Relaxed point defects in Na2CuVO4 (Pmn21)

Each is one defect in a periodic cell, named by the atoms that it adds and removes. Nearby atoms may have rearranged, and its site needn't be the most stable one. Unless it was free, the lattice is the bulk crystal's, which may come from another functional.

Cu in place of one O atom (Cu9Na16O31V8, charge +2, atomic moments summing to 0.9 μB), loosely relaxed in r2SCAN:
64
Lattice="6.5442 6.0192 -5.3936 6.5442 -6.0192 -5.3936 -6.5442 6.0192 -5.3936" pbc="T T T"
O 6.704 5.251 -14.537
Na 5.007 4.096 -13.646
Na 8.413 4.168 -13.61
O 3.31 6.801 -11.847
O 5.127 4.439 -11.363
O 1.385 10.022 -11.415
O 8.033 4.257 -11.323
O 1.484 4.131 -11.178
Na 1.618 1.892 -11.06
Cu 3.26 4.74 -11.146
Na 4.798 2.273 -10.979
V 6.635 5.211 -10.924
Na 7.959 1.971 -10.822
V 0.041 5.085 -10.814
Na 1.668 7.886 -10.8
Na 4.666 6.913 -10.168
O 3.847 -0.483 -9.304
O 6.578 -0.817 -9.159
O 6.536 5.44 -9.232
O 0.043 5.424 -9.14
O 9.827 -0.598 -8.836
O 1.975 1.752 -8.779
O 3.269 5.56 -8.839
O -1.746 1.807 -8.669
O 8.432 1.885 -8.6
O 4.863 2.001 -8.643
O -1.844 7.921 -8.614
Cu 0.112 1.309 -8.49
Na 1.677 4.018 -8.503
Na -1.692 4.124 -8.434
O 1.773 7.944 -8.431
V 3.488 0.988 -8.329
Cu 6.62 1.07 -8.251
Na 8.187 4.118 -8.299
Na 8.182 -1.892 -8.153
V 9.86 0.99 -8.149
Na 4.954 4.216 -8.133
Cu -0.039 7.148 -8.094
Na 5.015 -1.993 -8.02
V 3.133 6.99 -7.892
O 3.414 0.642 -6.654
O -3.162 6.722 -6.433
O 6.62 0.53 -6.31
Cu -0.625 2.529 -6.334
O 0.087 0.818 -6.207
O -0.255 6.711 -6.159
O 3.008 6.701 -6.203
O -1.548 4.078 -6.131
O 5.125 -1.845 -5.759
O 5.133 4.047 -5.83
Na 4.885 -4.088 -5.589
Cu 3.311 -1.157 -5.603
Cu -3.599 4.943 -5.569
Na 5.01 1.839 -5.515
V 6.588 4.972 -5.442
Na 1.936 1.749 -5.347
Cu 3.727 5.195 -5.302
V -0.962 5.505 -5.141
O 3.226 -0.465 -3.648
O 1.822 1.906 -3.06
V 3.297 0.989 -2.74
Cu 0.018 1.262 -2.727
O -1.896 1.84 -2.732
O -0.014 0.469 -0.847

Cu in place of one O atom (Cu9Na16O31V8, charge -2, atomic moments summing to 0.8 μB), loosely relaxed in r2SCAN:
64
Lattice="6.5442 6.0192 -5.3936 6.5442 -6.0192 -5.3936 -6.5442 6.0192 -5.3936" pbc="T T T"
O 6.556 5.176 -14.362
Na 4.903 3.978 -13.463
Na 8.278 4.014 -13.546
V 3.349 6.915 -13.501
O 3.417 7.096 -11.721
O 8.058 3.786 -11.215
O 1.397 4.091 -11.229
O 4.97 3.782 -11.141
Cu 4.172 5.512 -11.082
O 1.455 10.077 -11.088
Na 1.6 1.918 -10.924
Na 1.588 7.838 -10.818
Na 4.701 1.656 -10.678
Na 8.262 1.67 -10.733
V 0.004 10.993 -10.666
V 6.53 4.343 -10.559
O 6.54 -0.814 -9.313
O 0.001 5.351 -9.132
O 3.454 5.59 -9.034
O 3.26 -0.539 -8.949
O 9.826 -0.704 -8.838
O -1.806 1.809 -8.762
O 6.592 4.71 -8.807
O 1.796 1.936 -8.612
O -1.903 7.826 -8.613
O 8.381 1.739 -8.507
O 4.724 1.846 -8.45
Na -1.677 4.067 -8.455
Na 1.758 4.194 -8.487
O 1.73 7.816 -8.542
Cu -0.005 1.523 -8.395
Cu 6.538 1.296 -8.256
Cu -0.093 7.231 -8.207
Na 8.116 -1.893 -8.097
V 3.214 0.977 -8.058
V 3.259 7.057 -8.149
Na 4.917 -1.692 -8.037
Na 4.732 4.055 -7.952
Na 8.391 3.901 -7.921
O -3.401 6.71 -6.531
O 3.31 6.692 -6.471
Cu 0.002 0.414 -6.281
O 6.569 0.493 -6.307
O 3.233 1.005 -6.27
O -1.492 4.328 -6.154
O 1.469 4.425 -6.181
O -0.083 6.759 -6.225
O 5.146 -1.895 -5.82
Na 4.946 -4.087 -5.707
Cu 2.375 -0.53 -5.656
O 5.078 4.103 -5.7
V -0.03 5.149 -5.634
Na 5.035 1.882 -5.473
Na 1.736 2.39 -5.528
Cu -3.284 4.89 -5.478
V 6.551 -0.998 -5.433
Cu 3.274 4.926 -5.428
Na -1.642 2.312 -5.262
Cu 0.496 0.495 -3.814
O 3.164 -0.592 -3.599
O 1.763 1.901 -3.297
O -2.029 2.165 -3.076
V 3.18 0.942 -2.827
O 0.024 0.474 -0.617

Cu in place of one O atom (Cu9Na16O31V8, charge -4, atomic moments summing to 1.1 μB), loosely relaxed in r2SCAN:
64
Lattice="6.5442 6.0192 -5.3936 6.5442 -6.0192 -5.3936 -6.5442 6.0192 -5.3936" pbc="T T T"
O 6.51 4.944 -14.442
Na 4.846 3.955 -13.388
Na 8.233 3.984 -13.447
V 3.383 6.914 -13.443
O 3.438 7.138 -11.66
O 1.469 4.162 -11.219
O 1.43 10.107 -11.246
O 8.152 3.742 -11.148
O 4.887 3.793 -11.06
Cu 4.202 5.541 -11.061
Na 1.556 1.957 -10.98
Na 1.587 7.923 -10.857
V 0.05 5.042 -10.813
Na 4.743 1.664 -10.693
V -0.033 10.952 -10.748
Na 8.236 1.64 -10.642
V 6.544 4.274 -10.57
O 6.553 -0.957 -9.351
O 0.031 5.327 -9.113
O 3.436 5.589 -8.993
O 3.214 -0.642 -8.93
O 9.833 -0.689 -8.848
O -1.821 1.858 -8.774
O 6.561 4.779 -8.826
O 1.802 1.933 -8.695
O -1.872 7.882 -8.667
O 1.725 7.818 -8.58
O 4.714 1.75 -8.467
Na -1.683 4.083 -8.486
Na 1.779 4.159 -8.504
O 8.366 1.714 -8.427
Cu -0.012 1.581 -8.343
Cu 6.531 1.381 -8.237
Cu -0.112 7.285 -8.223
Na 8.145 -1.886 -8.082
V 3.163 0.908 -8.078
Na 8.403 3.921 -8.063
Na 4.717 3.96 -8.111
V 3.24 7.066 -8.132
Na 4.927 -1.705 -8.044
O 3.255 6.738 -6.446
O -3.406 6.785 -6.436
O 6.567 0.535 -6.251
O 3.209 1.01 -6.3
Cu 0.051 0.409 -6.243
O -1.491 4.313 -6.199
O 1.487 4.389 -6.238
O -0.05 6.72 -6.218
O 5.047 4.101 -5.885
O 5.221 -1.907 -5.843
Na 4.901 -4.068 -5.677
V -0.014 5.095 -5.67
Cu 2.378 -0.532 -5.612
Na 4.989 1.903 -5.472
Cu -3.306 4.959 -5.511
Na 1.778 2.401 -5.444
Cu 3.298 4.968 -5.41
Na -1.59 2.33 -5.233
O 3.21 -0.606 -3.667
Cu 0.583 0.538 -3.695
O 1.717 1.973 -3.252
O -2.039 2.163 -3.052
V 3.19 0.929 -2.788
O -0.033 0.505 -0.53

Cu in place of one V atom (Cu9Na16O32V7, charge -4), loosely relaxed in r2SCAN:
64
Lattice="6.5442 6.0192 -5.3936 6.5442 -6.0192 -5.3936 -6.5442 6.0192 -5.3936" pbc="T T T"
O 6.55 5.327 -14.46
Na 4.78 4.152 -13.779
Na 8.272 4.143 -13.726
O 3.285 6.941 -11.844
O 5.207 4.341 -11.5
O 7.871 4.245 -11.44
O 6.499 0.667 -11.202
O 1.459 10.169 -11.139
Na 4.815 2.13 -11.044
O 1.888 3.937 -11.035
Cu 3.486 4.831 -10.99
Na 1.546 1.833 -10.867
Na 8.203 2.014 -10.88
V 6.551 5.214 -10.835
V -0.017 11.017 -10.759
Na 1.426 6.844 -10.553
O 0.047 5.614 -9.225
O 6.525 5.24 -9.113
O 3.373 -0.485 -8.959
O 9.734 -0.4 -8.972
O 3.401 5.66 -8.973
O 4.532 2.202 -8.802
O 8.738 2.258 -8.743
Na 1.678 4.167 -8.672
O 1.78 1.836 -8.603
Na -1.62 4.153 -8.646
O -1.653 1.829 -8.528
O -1.954 7.996 -8.493
O 1.967 8.02 -8.546
V 3.276 1.065 -8.185
V 9.88 1.138 -8.152
Cu 0.076 1.155 -8.062
V 3.356 7.138 -8.095
Na 8.212 4.239 -8.023
Na 4.852 4.253 -7.998
Cu 5.856 1.252 -7.924
Na 5.051 -1.673 -7.842
Na 8.064 -1.464 -7.83
Cu 0.005 6.525 -7.682
O 6.695 0.144 -6.875
O 3.266 0.885 -6.495
O -3.334 6.757 -6.399
O 3.304 6.804 -6.401
O -1.499 4.19 -6.287
O 1.487 4.194 -6.308
O 0.055 0.818 -6.048
O 5.041 4.157 -5.718
V -0.007 4.908 -5.674
O 4.793 -2.006 -5.602
Cu 6.622 -1.732 -5.567
Cu 3.077 -1.496 -5.645
Cu -3.195 4.863 -5.545
Cu 3.128 4.926 -5.514
Na 4.961 -4.155 -5.419
Na -1.692 2.116 -5.397
Na 1.767 2.139 -5.392
Na 5.061 0.555 -5.139
O 0.009 4.469 -4.06
O 3.176 -0.381 -3.587
O -1.747 2.045 -3.084
O 1.758 2.021 -3.096
Cu 0.006 1.324 -2.75
V 3.186 1.087 -2.698
O -0.032 0.459 -0.854

Cu in place of one V atom (Cu9Na16O32V7, charge -3, atomic moments summing to 0.9 μB), loosely relaxed in r2SCAN:
64
Lattice="6.5442 6.0192 -5.3936 6.5442 -6.0192 -5.3936 -6.5442 6.0192 -5.3936" pbc="T T T"
O 6.548 5.306 -14.454
Na 8.234 4.116 -13.663
Na 4.789 4.154 -13.743
V 3.359 7.144 -13.526
O 3.332 6.886 -11.819
O 7.9 4.24 -11.362
O 5.179 4.343 -11.435
O 6.509 0.688 -11.262
Na 4.824 2.123 -11.058
O 1.827 3.977 -11.054
O 1.446 10.131 -11.147
Cu 3.414 4.918 -11.024
Na 1.563 1.85 -10.892
Na 8.211 1.989 -10.83
V 6.55 5.196 -10.804
V -0.014 11.007 -10.758
Na 1.421 7.08 -10.589
O 6.526 -1.448 -9.43
O 0.035 5.642 -9.29
O 6.521 5.26 -9.084
O 9.772 -0.391 -8.986
O 3.312 -0.515 -8.947
O 3.394 5.62 -8.95
O 4.559 2.109 -8.809
O 8.712 2.214 -8.674
Na 1.655 4.189 -8.661
O 1.762 1.855 -8.63
Na -1.622 4.179 -8.632
O -1.646 1.859 -8.52
O -1.949 7.999 -8.461
O 1.965 7.997 -8.53
V 3.239 1.047 -8.199
Cu 0.076 1.098 -8.051
V 3.359 7.107 -8.089
Na 4.85 4.185 -8.023
Na 8.234 4.241 -8.03
Na 4.965 -1.776 -7.924
Na 8.119 -1.536 -7.913
Cu 5.853 1.132 -7.937
Cu 0.033 6.553 -7.734
O 6.81 0.117 -6.873
O 3.253 0.899 -6.507
O -3.334 6.744 -6.393
O 3.305 6.799 -6.394
O -1.505 4.212 -6.275
O 1.47 4.202 -6.281
O 0.056 0.786 -6.049
O 4.87 -2.007 -5.655
Cu 3.134 -1.555 -5.652
O 5.047 4.151 -5.737
V -0.019 4.939 -5.668
Cu 6.632 -1.429 -5.647
Cu -3.222 4.846 -5.535
Cu 3.15 4.902 -5.533
Na 4.957 -4.181 -5.405
Na -1.668 2.124 -5.414
Na 1.748 2.13 -5.39
Na 4.996 0.69 -5.085
O 3.189 -0.364 -3.596
O -1.738 2 -3.097
O 1.753 2.032 -3.071
Cu 0.013 1.252 -2.772
V 3.182 1.09 -2.684
O -0.012 0.468 -0.827

V in place of one O atom (Cu8Na16O31V9, charge +1, atomic moments summing to 3.6 μB), loosely relaxed in r2SCAN:
64
Lattice="6.5442 6.0192 -5.3936 6.5442 -6.0192 -5.3936 -6.5442 6.0192 -5.3936" pbc="T T T"
O 6.681 5.294 -14.332
Na 4.89 4.122 -13.523
O 3.374 6.736 -11.865
O 7.705 4.089 -11.76
O 1.43 4.126 -11.291
O 4.943 4.154 -11.174
O 1.398 10.111 -11.098
Na 1.699 1.93 -10.97
Na 1.711 7.865 -10.986
Na 4.89 1.927 -10.878
Na 8.17 1.977 -10.914
Cu 3.166 4.885 -10.849
V 6.435 4.957 -10.813
V 0.029 11.109 -10.684
O 6.505 -0.692 -9.075
O 6.698 5.126 -9.123
O -0.009 5.155 -9.098
O 9.835 -0.52 -8.931
O 3.404 5.222 -8.83
O -1.868 2.018 -8.678
O 1.827 7.475 -8.714
Na 1.58 9.547 -8.688
O 3.015 -0.799 -8.62
O -1.793 7.91 -8.585
Cu -0.084 1.756 -8.453
O 8.406 1.912 -8.527
O 1.765 1.674 -8.295
O 4.897 1.911 -8.263
Na 4.884 -2.024 -8.215
Na 8.191 -1.891 -8.193
V 9.857 1.005 -8.16
Cu -0.056 7.017 -8.209
V 3.471 0.921 -8.132
Cu 6.671 1.149 -8.137
Na 1.671 4.029 -8.11
Na -1.728 4.229 -8.094
V 3.323 6.796 -8.143
Na 5.078 4.092 -7.981
Na 8.346 4.166 -8.013
V 1.348 -0.217 -7.402
O -3.244 6.601 -6.576
O 3.266 6.725 -6.429
O -0.024 0.547 -6.195
O -0.033 6.608 -6.196
O 6.597 0.566 -6.144
O 5.057 -1.752 -5.948
Cu 3.538 -0.282 -5.802
O -1.502 4.199 -5.763
O 1.413 4.196 -5.813
O 5.084 4.264 -5.65
Na 4.915 -4.005 -5.631
Na -1.599 1.957 -5.471
Na 1.617 2.012 -5.45
Na 5.047 2.035 -5.52
Cu 3.223 4.844 -5.493
V 6.538 -0.993 -5.421
V -0.044 5.085 -5.384
Cu -3.3 5.372 -5.13
O 3.289 -0.484 -3.791
O -1.798 1.73 -3.19
O 1.815 1.877 -3.158
V 3.291 0.976 -2.866
Cu 0.034 1.016 -2.818
O 0.058 0.55 -0.775

V in place of one O atom (Cu8Na16O31V9, charge +3), loosely relaxed in r2SCAN:
64
Lattice="6.5442 6.0192 -5.3936 6.5442 -6.0192 -5.3936 -6.5442 6.0192 -5.3936" pbc="T T T"
O 6.772 5.243 -14.209
Na 4.838 4.096 -13.599
O 3.434 6.732 -11.883
O 8.066 4.32 -11.665
O 1.481 4.214 -11.274
O 5.105 4.205 -11.28
Na 1.664 2.01 -11.213
O 1.482 10.169 -11.051
Na 4.901 1.967 -10.955
Na 1.711 7.853 -11.023
Cu 3.274 4.95 -10.858
Na 8.201 1.892 -10.847
V 6.531 5.028 -10.811
V 0.074 11.084 -10.651
O 6.532 -0.593 -9.104
O -0.087 5.135 -9.124
O 6.702 5.181 -9.116
O 9.85 -0.471 -8.973
O 3.473 5.155 -8.863
O 1.839 7.383 -8.771
O -1.955 2.108 -8.726
O 3.028 -0.837 -8.572
O -1.817 7.878 -8.594
Na 1.677 9.453 -8.579
Cu -0.179 1.869 -8.529
O 8.323 1.885 -8.452
O 1.648 1.727 -8.389
Na 4.97 -2.043 -8.314
V 3.22 0.919 -8.314
Na 8.192 -1.786 -8.18
V 9.83 1.034 -8.165
V 3.347 6.738 -8.188
Cu -0.051 7.002 -8.249
Cu 6.54 1.217 -8.101
O 4.691 1.782 -8.065
Na 1.644 4.123 -8.128
Na 5.107 4.016 -7.966
Na 8.329 4.146 -8.002
Na -1.785 4.296 -8.02
V 1.257 -0.189 -7.42
O -3.222 6.608 -6.537
O 3.264 6.671 -6.476
O 0.165 0.676 -6.181
O -0.029 6.636 -6.239
O 6.551 0.577 -6.128
O 5.096 -1.817 -6.049
O 1.426 4.238 -5.82
Na 4.88 -4.04 -5.694
Cu 3.344 -1.073 -5.695
O -1.519 4.241 -5.696
O 5.147 4.22 -5.576
Na 4.938 1.933 -5.517
Na -1.568 1.983 -5.488
Cu 3.272 4.858 -5.498
V 6.533 -0.99 -5.44
V -0.033 5.133 -5.395
Na 1.614 2.125 -5.287
Cu -3.281 5.353 -5.1
O 3.203 -0.459 -3.774
O -1.789 1.705 -3.208
O 1.802 1.924 -3.036
Cu 0.018 1.02 -2.808
V 3.27 0.975 -2.823
O 0.051 0.506 -0.73

V in place of one O atom (Cu8Na16O31V9, charge +5), loosely relaxed in r2SCAN:
64
Lattice="6.5442 6.0192 -5.3936 6.5442 -6.0192 -5.3936 -6.5442 6.0192 -5.3936" pbc="T T T"
O 6.86 5.384 -14.219
Na 4.809 4.106 -13.682
O 3.375 6.738 -11.872
O 8.124 4.547 -11.676
Na 4.939 2.118 -11.267
O 5.168 4.371 -11.32
O 1.504 4.222 -11.222
Na 1.591 2.014 -11.149
Na 1.678 7.868 -10.989
O 1.488 10.173 -11.016
Cu 3.31 4.969 -10.86
Na 8.249 1.824 -10.798
V 6.588 5.163 -10.815
V 0.093 11.121 -10.682
O 6.53 -0.647 -9.109
O -0.074 5.14 -9.095
O 6.709 5.2 -9.135
O 9.724 -0.496 -8.959
O 3.441 5.156 -8.886
O -2.085 2.069 -8.741
O 1.811 7.424 -8.742
O 3.079 -0.741 -8.564
Cu -0.699 0.9 -8.559
Na 1.718 9.518 -8.568
V 3.439 1.032 -8.513
O 1.815 1.7 -8.462
O -1.818 7.868 -8.505
O 8.206 1.884 -8.425
Na 4.963 -2.072 -8.269
Na 1.622 4.015 -8.179
V 3.321 6.739 -8.214
Cu -0.04 6.954 -8.2
Na 8.147 -1.857 -8.12
Cu 6.448 0.999 -8.077
V 9.687 1.011 -8.15
Na -1.735 4.18 -8.058
Na 8.33 4.122 -7.966
O 4.761 1.919 -7.926
Na 5.103 4.134 -7.896
V 1.479 -0.005 -7.525
O 3.291 6.656 -6.503
O -3.273 6.673 -6.449
O 0.289 0.755 -6.266
O -0.021 6.674 -6.223
O 6.532 0.562 -6.1
O 5.11 -1.849 -5.992
O 1.42 4.281 -5.875
Na 4.891 -4.066 -5.706
O -1.519 4.261 -5.739
Cu 3.374 -1.201 -5.549
Na -1.598 2.015 -5.537
O 5.146 4.257 -5.487
Cu 3.256 4.91 -5.48
V 6.546 -1 -5.401
Na 4.96 1.959 -5.448
V -0.033 5.146 -5.423
Na 1.641 2.223 -5.232
Cu -3.179 5.328 -5.124
O 3.223 -0.486 -3.694
O -1.815 1.698 -3.26
O 1.799 1.887 -3.035
Cu -0.018 1.019 -2.868
V 3.26 0.959 -2.757
O 0.053 0.467 -0.863

V in place of one O atom (Cu8Na16O31V9, charge -1, atomic moments summing to 3.6 μB), loosely relaxed in r2SCAN:
64
Lattice="6.5442 6.0192 -5.3936 6.5442 -6.0192 -5.3936 -6.5442 6.0192 -5.3936" pbc="T T T"
O 6.743 5.314 -14.338
Na 4.922 4.129 -13.675
O 3.333 6.762 -11.853
O 7.782 4.072 -11.81
O 4.952 4.147 -11.395
O 1.491 4.122 -11.229
O 1.478 10.077 -11.11
Na 1.651 7.864 -11.001
Na 4.893 1.974 -10.906
Na 8.165 2.026 -10.91
Cu 3.247 4.871 -10.858
V 6.423 4.961 -10.873
Na 1.705 1.915 -10.797
V 0.028 4.988 -10.776
V 0.082 11.112 -10.72
O 6.733 5.144 -9.152
O 6.514 -0.758 -9.062
O 0.022 5.159 -9.059
O 9.799 -0.519 -8.928
O 3.435 5.239 -8.83
O -1.94 2.026 -8.671
O 1.834 7.478 -8.733
Na 1.647 9.57 -8.676
O 3.065 -0.805 -8.61
O 4.856 1.965 -8.56
O -1.779 7.897 -8.574
O 8.329 1.878 -8.512
Cu -0.15 1.747 -8.384
O 1.714 1.745 -8.274
V 9.797 1.005 -8.15
Cu -0.038 7.05 -8.197
Na 4.87 -2.001 -8.119
Na 8.198 -1.903 -8.134
V 3.435 0.965 -8.096
Cu 6.524 1.105 -8.13
Na 1.71 4.022 -8.107
Na -1.713 4.216 -8.112
V 3.332 6.812 -8.139
Na 5.118 4.075 -8.021
Na 8.331 4.148 -8.028
V 1.301 -0.212 -7.389
O -3.253 6.658 -6.535
O 3.243 6.732 -6.426
O 6.568 0.514 -6.156
O -0.041 0.638 -6.245
O -0.022 6.628 -6.163
O 5.168 -1.883 -5.885
O -1.466 4.192 -5.808
O 1.429 4.225 -5.829
Cu 3.336 -0.187 -5.692
O 5.104 4.214 -5.681
Na 4.916 -4.077 -5.589
Na 1.577 2.033 -5.472
Na 5.01 1.996 -5.502
Cu 3.262 4.766 -5.522
Na -1.624 1.956 -5.444
V -0.034 5.086 -5.381
Cu -3.33 5.367 -5.129
O 3.295 -0.504 -3.722
O -1.803 1.757 -3.17
O 1.832 1.908 -3.179
Cu 0.082 0.902 -2.777
V 3.284 0.993 -2.838
O 0.075 0.615 -0.769

V in place of one O atom (Cu8Na16O31V9, charge -3), loosely relaxed in r2SCAN:
64
Lattice="6.5442 6.0192 -5.3936 6.5442 -6.0192 -5.3936 -6.5442 6.0192 -5.3936" pbc="T T T"
O 6.173 5.263 -14.407
O 4.625 7.702 -14.208
Na 4.578 3.672 -14.07
Na 8.097 4.142 -13.823
V 5.202 6.046 -12.936
O 3.604 6.937 -11.919
O 5.006 4.444 -11.844
O 8.065 4.267 -11.575
O 1.465 4.04 -11.17
Na 4.97 2.222 -10.978
V 6.62 5.168 -11.045
O 1.392 10.153 -11.029
Na 8.136 2.139 -10.884
Cu 3.255 4.89 -10.917
Na 1.83 7.925 -10.943
Na 1.588 1.811 -10.817
V 0.024 4.98 -10.745
O 6.395 5.15 -9.294
O 6.466 -0.838 -9.062
O -0.026 5.128 -9.026
O 3.266 5.481 -8.967
O 3.299 -0.528 -8.889
O 9.652 -0.722 -8.832
O 4.859 1.914 -8.677
O 2.014 1.994 -8.579
O -1.745 7.585 -8.632
O 1.824 7.904 -8.637
O 8.234 2.023 -8.547
V 9.632 0.943 -8.285
Cu 6.559 1.05 -8.162
Na -1.68 3.837 -8.19
Cu 0.108 7.099 -8.173
Na 4.792 -1.934 -8.081
V 3.429 1.025 -8.13
Na 1.686 4.13 -8.116
Na 4.831 4.113 -8.135
V 3.258 7.006 -8.116
Na 8.041 -2.038 -8.041
Na 7.989 4.176 -8.028
V -3.229 6.835 -8.033
Cu 0.703 1.171 -7.433
O 3.466 0.881 -6.399
O 3.174 6.846 -6.385
O -3.182 6.829 -6.304
O 6.738 0.481 -6.19
O 0 6.693 -6.121
O -1.498 4.233 -5.915
O 1.368 4.19 -5.868
O 5.069 -1.825 -5.835
O 4.938 4.059 -5.827
Na 4.948 -4.074 -5.622
Na 5.181 1.855 -5.494
Cu -3.323 4.852 -5.499
Cu 3.188 4.948 -5.537
Cu 3.159 -0.957 -5.421
V 6.395 5.043 -5.382
V -0.061 5.116 -5.4
Na -1.413 2.049 -5.337
Na 1.911 2.066 -5.282
O 3.209 -0.746 -3.416
O 1.905 1.806 -3.081
O -1.8 1.874 -3.093
Cu 0.055 0.952 -3.006
O -0.047 0.502 -0.915

V in place of one O atom (Cu8Na16O31V9, charge +2, atomic moments summing to 2.8 μB), loosely relaxed in r2SCAN:
64
Lattice="6.5442 6.0192 -5.3936 6.5442 -6.0192 -5.3936 -6.5442 6.0192 -5.3936" pbc="T T T"
O 6.715 5.274 -14.304
Na 4.88 4.132 -13.506
O 3.399 6.728 -11.873
O 7.681 4.103 -11.714
O 1.421 4.167 -11.317
Na 1.699 1.967 -11.129
O 4.924 4.163 -11.132
O 1.472 10.162 -11.072
Na 1.725 7.88 -11.003
Na 4.885 1.909 -10.929
Na 8.182 1.955 -10.897
Cu 3.15 4.931 -10.834
V 6.415 4.926 -10.753
V 0.056 11.102 -10.678
O 6.518 -0.661 -9.082
O 6.681 5.079 -9.072
O -0.047 5.169 -9.135
O 9.868 -0.493 -8.952
O 3.413 5.194 -8.825
O -1.854 2.055 -8.667
O 1.838 7.445 -8.735
O 3.023 -0.84 -8.586
Na 1.579 9.506 -8.612
Cu -0.068 1.817 -8.46
O 8.407 1.91 -8.508
O -1.801 7.919 -8.545
O 4.837 1.837 -8.353
Na 4.935 -2.067 -8.26
Na 8.207 -1.849 -8.215
V 3.414 0.865 -8.213
V 9.875 1.022 -8.164
O 1.769 1.696 -8.201
V 3.335 6.776 -8.154
Cu -0.045 7.008 -8.217
Cu 6.647 1.19 -8.15
Na 1.639 4.089 -8.102
Na -1.755 4.276 -8.08
Na 5.05 4.019 -7.972
Na 8.384 4.164 -8.014
V 1.268 -0.196 -7.387
O -3.247 6.531 -6.599
O 3.278 6.719 -6.439
O 6.578 0.604 -6.163
O -0.024 6.605 -6.213
O 0.03 0.534 -6.124
O 5.046 -1.735 -6.005
Cu 3.515 -0.351 -5.862
O 1.431 4.207 -5.801
O -1.502 4.207 -5.731
Na 4.905 -3.991 -5.631
O 5.127 4.242 -5.642
V 6.52 -0.965 -5.457
Na -1.588 1.966 -5.484
Na 5.034 2.018 -5.457
Cu 3.258 4.858 -5.497
Na 1.617 2.04 -5.404
V -0.032 5.094 -5.382
Cu -3.322 5.328 -5.117
O 3.269 -0.434 -3.868
O -1.783 1.701 -3.211
O 1.804 1.889 -3.111
V 3.283 0.978 -2.868
Cu 0.023 0.969 -2.798
O 0.054 0.543 -0.755

V in place of one O atom (Cu8Na16O31V9, charge +4, atomic moments summing to 0.9 μB), loosely relaxed in r2SCAN:
64
Lattice="6.5442 6.0192 -5.3936 6.5442 -6.0192 -5.3936 -6.5442 6.0192 -5.3936" pbc="T T T"
O 6.832 5.359 -14.218
Na 4.823 4.112 -13.677
O 3.366 6.752 -11.868
O 8.049 4.388 -11.618
Na 4.915 2.076 -11.254
O 5.122 4.321 -11.287
O 1.496 4.198 -11.227
Na 1.633 1.985 -11.085
Na 1.668 7.886 -10.995
O 1.483 10.175 -11.015
Cu 3.282 4.98 -10.85
Na 8.225 1.875 -10.823
V 6.568 5.098 -10.797
V 0.093 11.131 -10.659
O 6.544 -0.654 -9.109
O -0.074 5.15 -9.104
O 6.678 5.192 -9.111
O 9.734 -0.481 -8.957
O 3.424 5.164 -8.876
O -2.068 2.091 -8.73
O 1.818 7.446 -8.75
O 3.15 -0.731 -8.552
Cu -0.687 0.905 -8.574
Na 1.737 9.547 -8.563
V 3.491 1.05 -8.511
O 1.893 1.725 -8.483
O -1.822 7.87 -8.541
O 8.228 1.909 -8.44
Na 4.983 -2.073 -8.273
V 9.702 1.028 -8.152
Na 1.619 4.009 -8.18
V 3.317 6.752 -8.206
Cu -0.035 6.984 -8.225
Na 8.159 -1.858 -8.13
Cu 6.474 1.037 -8.111
Na -1.745 4.207 -8.054
Na 8.324 4.151 -7.953
O 4.795 1.959 -7.894
Na 5.09 4.158 -7.874
V 1.492 -0.038 -7.467
O -3.273 6.638 -6.51
O 3.277 6.678 -6.494
O 0.209 0.687 -6.222
O -0.017 6.672 -6.225
O 6.546 0.555 -6.104
O 5.101 -1.845 -5.997
O 1.418 4.272 -5.884
Na 4.901 -4.064 -5.696
O -1.512 4.26 -5.742
Cu 3.332 -1.267 -5.583
Na -1.595 2.008 -5.532
Na 4.976 1.972 -5.471
O 5.143 4.27 -5.488
Cu 3.251 4.896 -5.487
V 6.542 -1.001 -5.411
V -0.029 5.147 -5.421
Na 1.615 2.194 -5.3
Cu -3.177 5.385 -5.091
O 3.212 -0.49 -3.735
O -1.814 1.699 -3.251
O 1.797 1.897 -3.085
Cu -0.002 1.051 -2.853
V 3.253 0.959 -2.804
O 0.061 0.484 -0.843

V in place of one Na atom (Cu8Na15O32V9, charge +4), loosely relaxed in r2SCAN:
64
Lattice="6.5442 6.0192 -5.3936 6.5442 -6.0192 -5.3936 -6.5442 6.0192 -5.3936" pbc="T T T"
O 6.596 5.314 -14.467
Na 8.189 4.003 -13.579
Na 4.959 4.069 -13.554
O 3.251 6.716 -11.817
O 1.462 4.226 -11.307
O 8.02 4.208 -11.222
O 5.164 4.327 -11.229
O 1.524 10.191 -11.186
Na 4.942 1.934 -11.01
Na 8.154 1.861 -10.876
Na 1.608 2.037 -10.95
Cu 3.29 4.914 -10.882
Na 1.609 7.936 -10.902
V 0.087 11.086 -10.78
V 6.617 5.086 -10.706
O 6.545 -0.777 -9.187
O -0.038 5.275 -9.191
O 6.604 5.191 -9.011
O 9.829 -0.64 -8.87
O 3.276 5.389 -8.91
O 3.228 -0.528 -8.79
O 1.803 1.87 -8.702
O 4.707 1.793 -8.624
O 8.353 1.785 -8.576
O 1.786 7.814 -8.595
O -1.81 1.837 -8.48
O -1.734 7.789 -8.536
Cu -0.001 1.19 -8.394
Na 1.607 4.095 -8.266
Na 4.868 -1.987 -8.233
Na 8.181 -1.937 -8.179
V 3.222 1.05 -8.162
Cu 6.519 1.064 -8.24
Na -1.625 4.071 -8.182
V 3.246 6.946 -8.185
Cu 0.039 7.088 -8.241
V 9.806 0.925 -8.112
Na 4.878 4.014 -8.125
Na 8.282 4.013 -8.082
O -3.396 6.816 -6.588
O 3.304 6.785 -6.464
O 6.497 0.591 -6.273
O 3.005 1.284 -6.305
O 0.062 6.412 -6.308
O 5.085 -1.85 -5.954
O 0.292 0.854 -5.894
O 1.12 3.566 -5.931
O 5.209 4.149 -5.842
O -1.653 4.292 -5.811
Na -1.696 2.017 -5.614
Cu 3.299 -1.436 -5.523
V 6.532 -0.942 -5.496
V 1.609 1.944 -5.473
V -0.105 4.949 -5.457
Na 4.95 -4.041 -5.443
Na 4.994 1.974 -5.439
Cu -3.358 5.155 -5.4
Cu 3.748 5.308 -5.325
O 1.968 1.928 -3.759
O 3.326 -0.595 -3.62
O -1.89 1.842 -3.344
V 3.326 0.931 -2.886
Cu -0.486 0.792 -2.629
O 0.067 0.582 -0.818
